Relaxed point defects in Cu2CdSn3S8 (P4332)

Each is one defect in a periodic cell, named by the atoms that it adds and removes. Nearby atoms may have rearranged, and its site needn't be the most stable one. Unless it was free, the lattice is the bulk crystal's, which may come from another functional.

Cd in place of one S atom (Cd5Cu8S31Sn12, charge +4), loosely relaxed in r2SCAN+rVV10:
56
Lattice="10.4748 0 0 0 10.4748 0 0 0 10.4748" pbc="T T T"
Cu 5.129 5.249 0.068
Sn 6.545 1.358 1.241
S 1.356 3.98 1.244
S 3.999 1.238 1.316
Cd 9.066 3.99 1.324
S 9.202 6.627 1.305
Sn 3.948 9.111 1.312
S 6.521 9.247 1.279
S 6.458 3.878 1.38
Sn 1.228 6.571 1.404
S 3.839 6.571 1.376
S 1.362 9.201 1.366
S 9.174 1.243 1.463
Cd 1.358 1.372 1.601
Cu 3.266 3.214 2.079
Cu 7.842 7.91 2.604
S 6.438 1.373 3.875
S 1.347 6.38 3.906
S 6.518 6.557 3.911
S 3.897 9.135 3.876
Sn 8.855 1.245 4.025
S 9.147 3.777 3.978
S 4.03 4.025 3.982
Sn 6.59 4.039 3.962
Sn 3.948 6.594 4.007
S 9.164 9.233 3.997
Cd 1.286 8.933 4.074
Cu 5.209 10.447 5.228
Cu 10.436 5.142 5.334
S 3.802 1.324 6.411
S 9.245 1.241 6.533
S 6.491 3.836 6.51
S 3.847 6.48 6.531
S 1.342 3.783 6.555
Sn 3.951 3.92 6.597
Cd 6.509 6.508 6.613
S 9.189 6.539 6.618
Sn 9.114 9.056 6.55
S 6.572 9.198 6.603
S 1.245 9.18 6.652
Sn 1.332 1.186 6.809
Cu 7.947 2.584 7.814
Cu 2.602 7.778 7.93
Cd 4.022 1.303 9.084
S 3.849 3.948 9.12
Sn 1.3 3.973 9.139
Sn 6.487 9.137 9.138
S 9.066 9.067 9.118
S 6.66 1.25 9.209
S 1.237 1.371 9.248
S 9.233 3.961 9.167
Sn 9.089 6.488 9.19
S 3.956 9.13 9.24
S 1.238 6.537 9.273
S 6.561 6.583 9.271
Cu 10.322 10.366 10.411

Cd in place of one S atom (Cd5Cu8S31Sn12, charge -2), loosely relaxed in r2SCAN+rVV10:
56
Lattice="10.4748 0 0 0 10.4748 0 0 0 10.4748" pbc="T T T"
S 6.51 3.895 1.207
S 1.36 3.988 1.237
S 3.865 6.618 1.158
S 4.012 1.235 1.332
Sn 6.612 1.386 1.302
Cd 9.132 3.987 1.329
S 9.238 6.649 1.261
S 1.381 9.167 1.277
Sn 3.935 9.154 1.277
S 6.541 9.244 1.252
S 9.168 1.29 1.364
Sn 1.302 6.614 1.387
Cu 2.211 2.178 2.172
Cu 7.91 7.969 2.578
Cd 3.648 3.72 3.668
S 3.984 9.087 3.839
S 6.64 1.204 3.888
Sn 9.168 1.305 3.922
S 1.201 6.518 3.885
S 6.664 6.596 3.897
S 1.252 1.354 3.988
S 9.07 3.862 3.956
Sn 6.53 3.996 3.967
Sn 4.004 6.565 4.024
Cd 1.352 9.137 3.983
S 9.188 9.234 3.969
Cu 5.259 10.407 5.21
Cu 10.373 5.199 5.276
S 3.882 1.207 6.492
S 9.248 1.261 6.538
Sn 4.003 4.018 6.52
Cd 6.57 6.513 6.549
Sn 9.179 9.14 6.517
Sn 1.386 1.285 6.621
S 1.181 3.856 6.632
S 6.609 3.878 6.615
S 9.232 6.601 6.617
S 3.945 6.683 6.615
S 1.261 9.225 6.646
S 6.631 9.213 6.607
Cu 7.978 2.58 7.89
Cu 2.587 7.891 7.97
S 3.859 3.972 9.05
Cd 4.002 1.349 9.114
S 9.138 9.147 9.135
Sn 6.54 9.183 9.137
S 6.648 1.26 9.232
S 1.298 1.373 9.167
Sn 1.302 3.928 9.151
S 9.228 3.976 9.178
S 1.265 6.529 9.241
Sn 9.155 6.534 9.177
S 6.621 6.629 9.231
S 4.004 9.195 9.214
Cu 5.185 5.268 10.386
Cu 10.444 0.001 10.465

Cd in place of one S atom (Cd5Cu8S31Sn12, charge +1, atomic moments summing to 0.7 μB), loosely relaxed in r2SCAN+rVV10:
56
Lattice="10.4748 0 0 0 10.4748 0 0 0 10.4748" pbc="T T T"
Cu 5.143 5.279 0.068
S 1.326 3.985 1.245
S 4.023 1.244 1.34
Sn 6.588 1.318 1.28
S 9.115 1.281 1.272
Cd 9.081 3.945 1.284
Sn 1.236 6.568 1.346
S 9.187 6.608 1.259
S 1.328 9.162 1.335
Sn 3.877 9.167 1.297
S 6.477 9.201 1.271
S 6.446 3.866 1.368
S 3.849 6.601 1.364
Cu 3.137 3.11 2.12
Cu 7.807 7.843 2.588
Cd 1.713 1.581 3.689
S 6.64 1.345 3.882
Sn 9.24 1.293 3.875
Sn 6.613 3.954 3.946
S 9.122 3.952 3.948
S 1.378 6.392 3.879
S 6.483 6.505 3.897
S 3.908 9.161 3.878
S 4.013 3.986 3.964
Sn 3.942 6.6 3.974
Cd 1.224 8.96 4.016
S 9.099 9.146 3.981
Cu 5.259 0.038 5.208
Cu 10.455 5.227 5.329
S 9.19 1.234 6.545
S 3.885 1.345 6.467
S 6.481 3.841 6.506
S 3.855 6.473 6.503
Sn 9.092 9.126 6.513
S 1.339 3.864 6.588
Sn 3.948 3.909 6.599
Cd 6.518 6.502 6.587
S 9.183 6.594 6.606
S 1.237 9.15 6.624
S 6.543 9.184 6.604
Sn 1.298 1.2 6.698
Cu 7.903 2.573 7.841
Cu 2.597 7.777 7.882
Cd 3.974 1.315 9.137
S 3.852 3.979 9.119
S 9.207 3.987 9.111
Sn 6.49 9.144 9.144
S 9.093 9.105 9.115
S 6.594 1.234 9.218
S 1.277 1.346 9.182
Sn 1.284 3.913 9.178
S 1.256 6.51 9.226
Sn 9.111 6.523 9.165
S 6.566 6.583 9.247
S 3.948 9.119 9.216
Cu 10.399 10.419 10.457

Cd in place of one S atom (Cd5Cu8S31Sn12, charge +3, atomic moments summing to 0.6 μB), loosely relaxed in r2SCAN+rVV10:
56
Lattice="10.4748 0 0 0 10.4748 0 0 0 10.4748" pbc="T T T"
Cu 5.145 5.277 0.059
S 3.979 1.241 1.302
Sn 6.531 1.343 1.268
S 9.127 1.267 1.324
S 1.331 3.953 1.26
Cd 9.061 3.973 1.277
S 9.196 6.619 1.276
Sn 3.917 9.129 1.281
S 1.349 9.203 1.338
S 6.495 9.225 1.27
S 6.45 3.879 1.365
Sn 1.231 6.546 1.391
S 3.841 6.58 1.365
Cu 3.151 3.105 2.18
Cd 1.261 1.281 2.429
Cu 7.824 7.894 2.603
Sn 9.073 1.27 3.924
S 6.561 1.358 3.881
S 9.135 3.847 3.946
Sn 6.593 3.998 3.942
S 1.359 6.383 3.905
S 6.509 6.535 3.905
S 3.903 9.151 3.858
S 4.026 4.022 3.972
Sn 3.95 6.602 3.986
S 9.144 9.196 3.957
Cd 1.28 8.938 4.064
Cu 5.247 0.004 5.198
Cu 10.461 5.153 5.321
S 3.797 1.332 6.399
S 9.252 1.256 6.499
S 6.481 3.842 6.495
S 3.849 6.479 6.51
Sn 9.123 9.088 6.509
S 1.334 3.798 6.569
Sn 3.942 3.916 6.593
Cd 6.517 6.511 6.595
S 9.194 6.567 6.596
S 1.247 9.184 6.635
S 6.578 9.202 6.594
Sn 1.316 1.196 6.817
Cu 7.935 2.577 7.778
Cu 2.592 7.764 7.921
Cd 3.991 1.302 9.087
S 3.848 3.967 9.112
S 9.221 3.973 9.114
S 9.093 9.101 9.1
Sn 6.5 9.158 9.129
S 6.623 1.254 9.205
S 1.263 1.372 9.25
Sn 1.293 3.941 9.175
Sn 9.104 6.506 9.163
S 6.575 6.595 9.249
S 3.959 9.125 9.208
S 1.244 6.523 9.258
Cu 10.367 10.396 10.449

Cd in place of one S atom (Cd5Cu8S31Sn12, charge -1, atomic moments summing to 0.7 μB), loosely relaxed in r2SCAN+rVV10:
56
Lattice="10.4748 0 0 0 10.4748 0 0 0 10.4748" pbc="T T T"
S 6.532 3.886 1.196
S 1.362 3.989 1.239
S 6.532 9.245 1.247
S 4.013 1.24 1.321
Sn 6.622 1.38 1.282
Cd 9.144 3.979 1.33
S 3.887 6.604 1.271
S 9.232 6.648 1.278
S 1.385 9.157 1.281
Sn 3.938 9.175 1.283
S 9.173 1.282 1.362
Sn 1.294 6.611 1.375
Cu 2.2 2.161 2.158
Cu 7.875 7.964 2.587
Cd 3.626 3.685 3.685
S 6.641 1.213 3.871
Sn 9.164 1.306 3.915
Sn 6.517 3.973 3.929
S 1.282 6.496 3.885
S 6.601 6.586 3.881
S 3.98 9.123 3.854
S 1.245 1.356 3.986
S 9.061 3.868 3.963
Sn 4.001 6.623 4.04
Cd 1.34 9.143 3.976
S 9.182 9.221 3.976
Cu 5.278 10.435 5.227
Cu 10.406 5.206 5.267
S 3.895 1.271 6.476
S 9.247 1.264 6.526
Cd 6.591 6.513 6.54
Sn 9.185 9.144 6.522
Sn 1.381 1.291 6.616
S 1.217 3.87 6.629
S 6.578 3.882 6.588
Sn 3.994 4.025 6.554
S 9.251 6.608 6.622
S 3.933 6.658 6.603
S 1.274 9.233 6.637
S 6.631 9.206 6.604
Cu 7.96 2.586 7.867
Cu 2.58 7.864 7.948
Cd 3.996 1.34 9.112
S 3.865 3.99 9.072
S 9.138 9.135 9.131
Sn 6.534 9.176 9.133
S 6.643 1.254 9.218
S 1.295 1.369 9.158
Sn 1.299 3.918 9.159
S 9.222 3.983 9.162
S 1.269 6.518 9.244
Sn 9.151 6.533 9.187
S 6.618 6.624 9.229
S 3.995 9.163 9.217
Cu 5.186 5.288 10.436
Cu 10.45 10.464 10.46

Cd in place of one Sn atom (Cd5Cu8S32Sn11, charge -2), relaxed in r2SCAN+rVV10:
56
Lattice="10.4748 0 0 0 10.4748 0 0 0 10.4748" pbc="T T T"
Cu 5.239 5.296 0.027
Cd 9.223 3.889 1.246
S 9.13 1.205 1.331
Sn 6.549 1.344 1.263
S 1.365 3.981 1.349
Sn 1.288 6.482 1.304
S 3.916 6.601 1.344
S 9.212 6.59 1.256
S 1.362 9.087 1.273
Sn 3.888 9.208 1.296
S 6.498 9.216 1.253
S 3.97 1.28 1.405
S 6.514 3.881 1.363
Cu 7.837 7.871 2.549
Cu 2.646 2.669 2.714
Sn 9.211 1.312 3.882
S 6.598 1.357 3.869
S 9.113 3.879 3.95
Sn 6.581 3.967 3.919
S 1.364 6.529 3.869
S 6.503 6.507 3.872
S 4 9.118 3.872
Cd 1.311 9.168 3.912
S 1.26 1.332 3.993
S 3.999 3.985 3.997
Sn 3.923 6.577 3.959
S 9.1 9.212 3.965
Cu 5.258 0.06 5.218
Cu 0.039 5.206 5.235
S 9.189 1.264 6.486
S 3.889 1.352 6.498
S 1.377 3.865 6.523
S 6.485 3.88 6.462
S 3.869 6.534 6.498
S 9.227 6.587 6.55
Sn 9.177 9.127 6.505
Sn 1.339 1.308 6.598
Sn 3.924 3.945 6.628
Cd 6.547 6.533 6.551
S 1.262 9.216 6.556
S 6.595 9.212 6.581
Cu 7.856 2.588 7.789
Cu 2.575 7.858 7.89
S 1.26 1.257 9.099
S 3.989 3.983 9.104
S 9.111 3.978 9.104
Sn 9.172 6.454 9.141
S 9.099 9.087 9.099
Sn 6.514 9.167 9.12
S 6.586 1.248 9.2
Cd 3.878 1.367 9.198
Cd 1.311 3.871 9.211
S 1.243 6.563 9.223
S 6.611 6.627 9.203
S 3.982 9.138 9.204
Cu 10.446 10.378 10.417

Cd in place of one Sn atom (Cd5Cu8S32Sn11, charge -1, atomic moments summing to 0.8 μB), relaxed in r2SCAN+rVV10:
56
Lattice="10.4748 0 0 0 10.4748 0 0 0 10.4748" pbc="T T T"
Cu 5.241 5.297 0.025
Cd 9.212 3.892 1.248
S 9.131 1.207 1.338
Sn 6.551 1.342 1.268
S 1.364 3.98 1.349
Sn 1.282 6.496 1.308
S 3.906 6.596 1.347
S 9.21 6.587 1.256
S 1.371 9.102 1.275
Sn 3.899 9.198 1.303
S 6.502 9.217 1.252
S 3.971 1.271 1.404
S 6.51 3.877 1.361
Cu 7.837 7.867 2.55
Cu 2.644 2.661 2.695
Sn 9.199 1.306 3.888
S 6.595 1.358 3.87
Sn 6.585 3.964 3.916
S 1.368 6.523 3.871
S 6.504 6.502 3.871
S 3.995 9.124 3.873
Cd 1.312 9.165 3.916
S 1.252 1.333 3.982
S 9.119 3.871 3.95
S 3.996 3.989 3.989
Sn 3.93 6.586 3.96
S 9.105 9.212 3.96
Cu 5.259 0.061 5.222
Cu 0.041 5.203 5.235
S 9.195 1.263 6.49
S 3.889 1.355 6.502
S 1.374 3.865 6.525
S 6.489 3.884 6.459
S 3.869 6.529 6.497
Cd 6.547 6.538 6.546
Sn 9.168 9.127 6.497
Sn 1.343 1.303 6.591
Sn 3.932 3.943 6.628
S 9.226 6.589 6.555
S 1.257 9.215 6.56
S 6.593 9.213 6.585
Cu 7.854 2.586 7.787
Cu 2.576 7.857 7.888
S 1.262 1.26 9.104
S 3.984 3.983 9.111
S 9.113 3.972 9.103
Sn 9.164 6.454 9.144
S 9.101 9.092 9.094
Sn 6.512 9.169 9.123
S 6.59 1.25 9.208
Cd 3.888 1.365 9.195
Cd 1.311 3.881 9.203
S 1.247 6.562 9.223
S 6.608 6.627 9.199
S 3.979 9.137 9.213
Cu 10.451 10.39 10.42

Sn in place of one S atom (Cd4Cu8S31Sn13, charge -2), relaxed in r2SCAN+rVV10:
56
Lattice="10.4748 0 0 0 10.4748 0 0 0 10.4748" pbc="T T T"
S 1.285 3.949 1.183
S 3.874 6.589 1.23
Sn 3.901 9.128 1.24
S 6.519 9.234 1.247
S 3.957 1.186 1.301
Sn 6.542 1.381 1.306
S 6.486 3.888 1.256
Cd 9.096 3.951 1.285
S 9.233 6.618 1.259
S 1.361 9.113 1.253
S 9.121 1.266 1.351
Sn 1.308 6.536 1.388
Cu 2.411 2.398 2.376
Cu 7.902 7.96 2.524
Sn 3.862 3.826 3.803
S 3.975 9.094 3.826
S 1.197 1.312 3.945
S 6.61 1.26 3.879
Sn 9.142 1.266 3.892
S 1.268 6.501 3.89
S 6.672 6.631 3.918
Cd 1.327 9.12 3.938
S 9.108 3.857 3.952
Sn 6.636 4.071 4.043
S 9.163 9.205 3.975
Sn 4.043 6.614 4.062
Cu 5.253 10.42 5.199
Cu 10.4 5.214 5.275
Sn 1.388 1.304 6.537
S 3.888 1.258 6.475
S 9.242 1.261 6.506
Sn 9.188 9.15 6.517
S 1.253 3.88 6.605
Sn 4.045 4.048 6.596
Cd 6.585 6.569 6.575
S 9.25 6.619 6.624
S 3.941 6.677 6.631
S 1.259 9.227 6.607
S 6.636 9.246 6.613
S 6.619 3.917 6.661
Cu 7.966 2.526 7.869
Cu 2.532 7.865 7.941
Cd 3.952 1.297 9.104
S 1.266 1.357 9.114
Sn 1.261 3.894 9.133
S 3.843 3.949 9.08
S 9.203 3.986 9.127
S 9.138 9.133 9.124
Sn 6.539 9.189 9.141
S 6.615 1.257 9.227
S 1.254 6.5 9.233
Sn 9.151 6.532 9.184
S 6.621 6.635 9.247
S 3.992 9.137 9.181
Cu 5.181 5.258 10.402
Cu 10.435 10.47 10.466

Sn in place of one S atom (Cd4Cu8S31Sn13, charge -1, atomic moments summing to 0.7 μB), loosely relaxed in r2SCAN+rVV10:
56
Lattice="10.4748 0 0 0 10.4748 0 0 0 10.4748" pbc="T T T"
S 1.322 3.973 1.203
S 3.865 6.622 1.223
S 6.513 9.235 1.241
S 3.978 1.211 1.31
S 9.133 1.267 1.347
Sn 6.564 1.371 1.287
S 6.513 3.886 1.278
Cd 9.129 3.953 1.289
S 9.226 6.62 1.255
S 1.367 9.133 1.257
Sn 3.908 9.153 1.251
Sn 1.295 6.573 1.371
Cu 2.384 2.371 2.356
Cu 7.873 7.922 2.544
Sn 3.85 3.845 3.818
S 3.986 9.094 3.834
S 6.637 1.264 3.881
Sn 9.17 1.263 3.888
S 1.235 6.528 3.883
S 6.625 6.57 3.895
Cd 1.323 9.136 3.945
S 1.226 1.318 3.964
S 9.128 3.853 3.953
Sn 6.654 4.003 4.002
Sn 3.963 6.609 4.038
S 9.146 9.194 3.963
Cu 5.261 10.446 5.207
Cu 10.404 5.222 5.294
S 3.88 1.254 6.49
S 9.245 1.257 6.5
Sn 9.187 9.144 6.515
Sn 1.384 1.286 6.572
S 1.242 3.874 6.626
S 6.61 3.896 6.6
Sn 4.005 4.043 6.594
Cd 6.568 6.555 6.557
S 9.228 6.611 6.622
S 3.921 6.669 6.614
S 1.26 9.221 6.616
S 6.639 9.237 6.6
Cu 7.967 2.549 7.848
Cu 2.545 7.869 7.952
Cd 3.974 1.313 9.107
S 1.283 1.358 9.132
Sn 1.278 3.899 9.148
S 3.865 3.97 9.085
S 9.207 3.975 9.138
S 9.129 9.13 9.123
Sn 6.534 9.181 9.132
S 6.63 1.258 9.22
S 1.249 6.498 9.231
Sn 9.146 6.525 9.178
S 6.617 6.623 9.238
S 3.993 9.152 9.193
Cu 5.196 5.277 10.449
Cu 10.435 10.468 10.458

Sn in place of one Cu atom (Cd4Cu7S32Sn13, charge +3), loosely relaxed in r2SCAN+rVV10:
56
Lattice="10.4748 0 0 0 10.4748 0 0 0 10.4748" pbc="T T T"
Cu 5.163 5.314 0.065
S 1.333 3.91 1.24
S 6.546 9.243 1.24
S 3.909 1.251 1.336
Sn 6.407 1.384 1.275
Cd 9.111 4.054 1.341
S 9.217 6.648 1.252
S 1.381 9.086 1.32
Sn 4.002 9.187 1.329
S 9.069 1.376 1.401
S 6.469 3.896 1.353
Sn 1.263 6.412 1.381
S 3.841 6.61 1.357
Cu 2.671 2.644 2.64
Cu 7.821 7.875 2.576
S 1.243 1.334 3.911
S 6.593 1.362 3.858
Sn 6.569 3.973 3.937
S 1.35 6.473 3.888
S 6.497 6.5 3.875
S 3.987 9.12 3.871
S 9.133 9.238 3.919
Sn 9.178 1.339 4.015
S 9.114 3.879 3.985
S 3.977 3.973 3.972
Sn 3.936 6.574 3.975
Cd 1.348 9.113 4.027
Cu 5.267 0.059 5.214
Cu 0.009 5.201 5.311
Sn 1.382 1.263 6.414
Sn 9.165 9.105 6.411
S 9.241 1.242 6.547
S 3.888 1.35 6.49
S 6.499 3.876 6.493
S 3.873 6.501 6.504
Cd 6.537 6.54 6.542
S 1.357 3.844 6.605
Sn 3.968 3.942 6.569
S 9.222 6.586 6.611
S 1.251 9.218 6.637
S 6.615 9.217 6.591
Cu 7.903 2.58 7.78
Cu 2.605 7.785 7.88
S 1.362 1.365 9.086
Cd 4.059 1.352 9.12
S 9.241 3.917 9.125
S 3.875 3.989 9.115
S 9.095 9.076 9.077
Sn 6.425 9.161 9.108
S 6.661 1.245 9.225
Sn 1.338 3.992 9.179
Sn 9.108 6.411 9.164
S 1.24 6.53 9.242
S 6.589 6.612 9.223
S 3.932 9.132 9.233
Sn 10.444 0.009 10.474

Sn in place of one Cu atom (Cd4Cu7S32Sn13, charge +1), loosely relaxed in r2SCAN+rVV10:
56
Lattice="10.4748 0 0 0 10.4748 0 0 0 10.4748" pbc="T T T"
Cu 5.218 5.256 0.11
Sn 6.565 1.298 1.217
Cd 9.215 3.878 1.249
S 1.39 3.986 1.227
S 6.492 9.185 1.233
S 9.208 1.158 1.269
S 6.552 3.836 1.319
S 9.194 6.6 1.272
S 3.978 1.257 1.379
S 3.876 6.584 1.369
Sn 3.956 9.195 1.434
Sn 1.254 6.489 1.458
S 1.432 9.049 1.718
Cu 2.659 2.647 2.645
Cu 7.834 7.889 2.585
S 6.652 1.326 3.81
S 6.524 6.462 3.845
Sn 9.256 1.259 3.85
S 9.153 3.829 3.908
Sn 6.621 3.923 3.882
S 1.304 1.319 3.97
S 4.015 3.956 3.953
S 1.373 6.431 3.952
Sn 3.971 6.543 3.957
S 4.04 9.094 3.952
S 9.157 9.181 3.976
Cd 1.422 9.043 4.311
Cu 5.273 0.125 5.173
Cu 10.41 5.194 5.25
S 6.509 3.862 6.448
S 9.195 1.286 6.484
Sn 1.332 1.394 6.506
S 3.878 1.372 6.501
S 1.36 3.969 6.533
S 3.886 6.513 6.495
Cd 6.56 6.514 6.499
S 6.489 9.209 6.524
Sn 9.045 9.162 6.485
Sn 3.983 3.942 6.555
S 9.208 6.618 6.603
S 1.168 9.315 6.816
Cu 7.883 2.595 7.797
Cu 2.612 7.784 7.865
Sn 6.26 9.124 9.046
S 1.319 1.686 9.069
S 9.223 3.997 9.075
S 3.901 4.101 9.1
Sn 1.362 4.163 9.123
S 8.765 9.068 9.073
S 6.569 1.254 9.169
Cd 3.958 1.46 9.198
Sn 8.993 6.483 9.18
S 6.473 6.556 9.187
S 1.18 6.666 9.284
S 3.801 9.185 9.292
Sn 0.377 10.075 10.126

Sn in place of one Cu atom (Cd4Cu7S32Sn13, charge +2, atomic moments summing to 0.7 μB), loosely relaxed in r2SCAN+rVV10:
56
Lattice="10.4748 0 0 0 10.4748 0 0 0 10.4748" pbc="T T T"
Cu 5.208 5.271 0.072
S 1.351 3.929 1.228
S 6.532 9.219 1.232
S 3.919 1.242 1.348
Sn 6.439 1.355 1.265
Cd 9.138 4.011 1.317
S 9.216 6.633 1.256
S 9.075 1.33 1.391
S 6.497 3.868 1.354
Sn 1.278 6.426 1.406
S 3.879 6.575 1.354
Sn 3.993 9.166 1.365
S 1.434 9.022 1.477
Cu 2.661 2.647 2.642
Cu 7.827 7.883 2.582
S 1.252 1.332 3.924
S 6.6 1.358 3.854
Sn 6.585 3.961 3.924
S 1.365 6.463 3.91
S 6.51 6.488 3.865
S 4.007 9.112 3.903
S 9.137 9.228 3.939
Sn 9.186 1.328 3.978
S 9.125 3.875 3.97
S 3.99 3.967 3.964
Sn 3.95 6.566 3.962
Cd 1.367 9.096 4.122
Cu 5.269 0.079 5.195
Cu 0.004 5.202 5.282
Sn 1.368 1.312 6.44
Sn 9.121 9.115 6.44
S 9.217 1.26 6.535
S 3.887 1.36 6.481
S 6.506 3.871 6.478
S 3.88 6.507 6.496
Cd 6.548 6.531 6.527
S 1.364 3.895 6.562
Sn 3.975 3.941 6.565
S 9.223 6.586 6.595
S 6.564 9.216 6.552
S 1.221 9.251 6.699
Cu 7.891 2.595 7.805
Cu 2.606 7.788 7.874
S 1.366 1.517 9.042
Cd 4.025 1.376 9.131
S 9.243 3.946 9.11
S 3.904 4.025 9.111
Sn 1.361 4.052 9.147
Sn 6.374 9.137 9.074
S 8.956 9.051 9.06
S 6.628 1.242 9.211
Sn 9.068 6.435 9.159
S 6.544 6.579 9.207
S 1.223 6.574 9.25
S 3.893 9.139 9.251
Sn 0.058 10.41 10.424

Sn in place of one Cd atom (Cd3Cu8S32Sn13, charge +2), loosely relaxed in r2SCAN+rVV10:
56
Lattice="10.4748 0 0 0 10.4748 0 0 0 10.4748" pbc="T T T"
S 1.351 9.108 1.24
Sn 6.545 1.344 1.274
S 6.493 3.898 1.341
Cd 9.182 3.908 1.301
S 1.372 3.982 1.264
Sn 1.267 6.543 1.345
S 9.19 6.599 1.281
Sn 3.884 9.207 1.311
S 6.495 9.196 1.268
S 9.108 1.245 1.353
S 3.983 1.264 1.372
S 3.891 6.592 1.352
Cu 2.681 2.646 2.645
Cu 7.838 7.885 2.617
Sn 9.21 1.304 3.888
S 6.596 1.35 3.898
Sn 6.575 3.925 3.884
S 1.347 6.497 3.898
Sn 3.888 6.577 3.932
S 3.972 9.099 3.881
Cd 1.308 9.184 3.905
S 1.267 1.372 3.982
S 9.1 3.875 3.968
S 3.988 3.988 3.985
S 6.521 6.511 3.968
S 9.12 9.212 3.991
Cu 5.254 0.003 5.21
Cu 10.434 5.214 5.281
Sn 1.344 1.275 6.545
S 3.899 1.336 6.493
S 9.199 1.268 6.499
S 6.522 3.966 6.516
S 3.96 6.525 6.527
Sn 6.538 6.543 6.542
Sn 9.207 9.169 6.512
S 1.348 3.902 6.596
Sn 3.926 3.885 6.575
S 9.118 6.572 6.57
S 6.574 9.117 6.582
S 1.273 9.198 6.59
Cu 7.912 2.617 7.806
Cu 2.63 7.821 7.887
S 1.246 1.355 9.108
S 3.869 3.975 9.101
S 9.214 3.99 9.115
S 6.573 6.575 9.123
S 9.101 9.101 9.106
Cd 3.911 1.31 9.185
S 6.598 1.274 9.198
Sn 1.303 3.889 9.207
S 1.27 6.496 9.197
Sn 9.171 6.51 9.213
S 3.987 9.122 9.221
Sn 6.51 9.209 9.171
Cu 10.407 10.446 10.442
Cu 5.169 5.289 10.472
